Relaxed surfaces of MnCr2S4 (C2/m)

Miller indices refer to the conventional cell with roughly a = 13.2 Å, b = 3.5 Å, c = 6.1 Å, beta = 117.2°. A slab's termination, or an adsorbate's site, needn't be the most stable one. Unless it was free, the lattice is the bulk crystal's, which may come from another functional.

A (001) slab (8 Cr, 4 Mn and 16 S atoms), relaxed in r2SCAN:
28
Lattice="3.5044 0 0 0 13.149 0 0 0 22.7554" pbc="T T F"
S 1.752 3.832 7.145
S 0 10.407 7.145
S 0 0.436 7.653
Cr 0 5.397 7.655
S 1.752 7.01 7.653
Cr 1.752 11.972 7.655
Mn 0 2.743 8.639
Mn 1.752 9.317 8.639
S 0 5.001 9.899
S 1.752 11.576 9.899
Cr 0 0.046 10.037
Cr 1.752 6.62 10.037
S 1.752 1.736 10.314
S 0 8.311 10.314
S 1.752 6.55 12.442
S 0 13.125 12.442
Cr 1.752 1.666 12.718
Cr 0 8.241 12.718
S 0 3.285 12.856
S 1.752 9.86 12.856
Mn 0 5.544 14.116
Mn 1.752 12.119 14.116
S 1.752 1.277 15.102
Cr 0 2.89 15.1
S 0 7.851 15.102
Cr 1.752 9.464 15.1
S 1.752 4.455 15.61
S 0 11.029 15.61

A (101) slab (20 Cr, 10 Mn and 40 S atoms), relaxed in r2SCAN with the first 14 atoms held:
70
Lattice="3.5044 0 0 0 33.5378 0 0 0 23.1794" pbc="T T F"
S 0 6.098 11.291
S 0 14.362 11.344
S 0 22.866 11.291
S 0 31.131 11.344
Cr 1.752 4.52 11.597
Mn 0 8.585 11.59
Cr 1.752 12.65 11.583
Cr 1.752 21.289 11.597
Mn 0 25.354 11.59
Cr 1.752 29.419 11.583
S 0 2.808 11.836
S 0 19.577 11.836
S 0 11.072 11.888
S 0 27.841 11.888
S 0 1.945 7.131
S 0 18.714 7.131
S 0 6.69 7.159
S 0 9.872 7.227
S 0 23.459 7.159
S 0 26.641 7.227
Cr 1.752 8.295 7.541
Cr 1.752 25.064 7.541
Cr 1.752 0.364 7.627
S 0 15.494 7.631
Cr 1.752 17.133 7.627
S 0 32.263 7.631
Mn 0 4.458 7.702
Mn 0 21.227 7.702
S 1.752 12.31 9.193
S 1.752 29.078 9.193
S 1.752 3.858 9.31
S 1.752 20.627 9.31
Mn 1.752 14.795 9.391
Mn 1.752 31.564 9.391
Cr 0 2.15 9.539
Cr 0 10.692 9.472
Cr 0 18.919 9.539
Cr 0 27.461 9.472
S 1.752 8.98 9.771
S 1.752 25.749 9.771
S 1.752 0.587 9.894
S 1.752 17.356 9.894
S 1.752 16.583 13.285
S 1.752 33.351 13.285
S 1.752 8.19 13.408
S 1.752 24.959 13.408
Cr 0 15.02 13.641
Cr 0 31.788 13.641
Cr 0 6.477 13.707
Cr 0 23.246 13.707
Mn 1.752 2.375 13.788
Mn 1.752 19.144 13.788
S 1.752 13.312 13.869
S 1.752 30.081 13.869
S 1.752 4.86 13.986
S 1.752 21.629 13.986
S 0 1.675 15.548
Mn 0 12.712 15.477
S 0 18.444 15.548
Mn 0 29.481 15.477
Cr 1.752 0.037 15.552
Cr 1.752 8.875 15.638
Cr 1.752 16.806 15.552
Cr 1.752 25.643 15.638
S 0 7.298 15.953
S 0 10.48 16.021
S 0 15.225 16.048
S 0 24.067 15.953
S 0 27.249 16.021
S 0 31.994 16.048

A (201) slab (16 Cr, 8 Mn and 32 S atoms), relaxed in r2SCAN:
56
Lattice="7.0089 0 0 1.7522 10.7333 0 0 0 27.2512" pbc="T T F"
S 1.752 8.158 7.322
S 5.256 8.162 7.333
Mn 1.752 10.502 7.523
Cr 3.547 6.767 8.136
Cr 6.966 6.769 8.138
S 5.258 5.143 8.495
S 1.75 5.172 8.47
S 3.518 10.648 9.032
S 6.995 10.648 9.032
Cr 5.256 9.03 9.538
Cr 1.753 9.01 9.683
Mn 3.489 4.992 10.332
Mn 7.024 5.001 10.337
S 3.525 7.551 10.281
S 6.988 7.553 10.283
S 3.503 2.511 10.563
S 7.01 2.514 10.56
Cr 1.746 1.035 11.18
Cr 5.262 1.035 11.18
S 5.257 10.134 11.718
S 1.752 10.127 11.773
S 1.752 4.918 12.268
S 5.257 4.914 12.267
Cr 3.506 3.296 12.829
Cr 7.008 3.294 12.829
S 1.754 1.797 13.438
S 5.254 1.797 13.438
Mn 3.535 10.029 13.626
Mn 6.978 10.028 13.625
S 3.507 7.527 13.813
S 7.007 7.527 13.813
Cr 1.753 6.029 14.423
Cr 5.256 6.027 14.422
S 3.504 4.409 14.984
S 7.01 4.406 14.983
S 1.752 9.93 15.478
S 5.257 9.923 15.533
Cr 3.499 8.288 16.071
Cr 7.015 8.288 16.071
S 1.751 6.81 16.691
S 5.258 6.813 16.688
Mn 1.737 4.322 16.914
Mn 5.272 4.332 16.92
S 1.773 1.771 16.969
S 5.236 1.773 16.97
Cr 7.009 0.313 17.568
Cr 3.505 0.293 17.713
S 3.518 9.409 18.219
S 6.995 9.409 18.219
S 3.503 4.18 18.756
S 7.011 4.152 18.782
Cr 1.795 2.554 19.114
Cr 5.215 2.556 19.115
Mn 1.752 9.555 19.729
S 3.505 1.162 19.918
S 7.009 1.165 19.93
